Relaxed structures from a DFT study of a free-standing (100) film of 5 cation layers cut from α-PbO2-type (Pbcn) TiO2; indexed on a 4.5 × 5.5 × 4.9 Å cell, bare

They can include metastable forms, forms that only their symmetry keeps from distorting, and reference structures, such as a clean host or a free molecule. Many lattices were held, and may come from another functional. Learned potentials proposed many of the starting structures, and made any amorphous part.

A film (20 O and 10 Ti atoms), relaxed in r2SCAN+rVV10:
30
Lattice="4.885 0 0 0 5.4975 0 0 0 25.1" pbc="T T F"
O 0.391 0.509 6.998
O 2.834 4.989 6.998
Ti 3.873 0.645 8.056
Ti 1.431 4.853 8.056
O 2.09 0.7 9.103
O 4.532 4.798 9.103
O 4.517 2.114 9.211
O 2.075 3.384 9.211
Ti 1.16 1.887 10.294
Ti 3.602 3.612 10.295
O 2.852 2.1 11.329
O 0.409 3.399 11.329
O 0.4 0.658 11.511
O 2.843 4.842 11.511
Ti 3.665 0.92 12.55
Ti 1.223 4.578 12.55
O 2.045 0.657 13.589
O 4.488 4.841 13.588
O 4.479 2.1 13.771
O 2.036 3.399 13.771
Ti 1.286 1.886 14.805
Ti 3.729 3.612 14.806
O 2.814 2.114 15.889
O 0.371 3.385 15.889
O 0.356 0.701 15.997
O 2.798 4.798 15.997
Ti 3.458 0.646 17.044
Ti 1.015 4.853 17.044
O 2.054 0.509 18.102
O 4.497 4.99 18.102
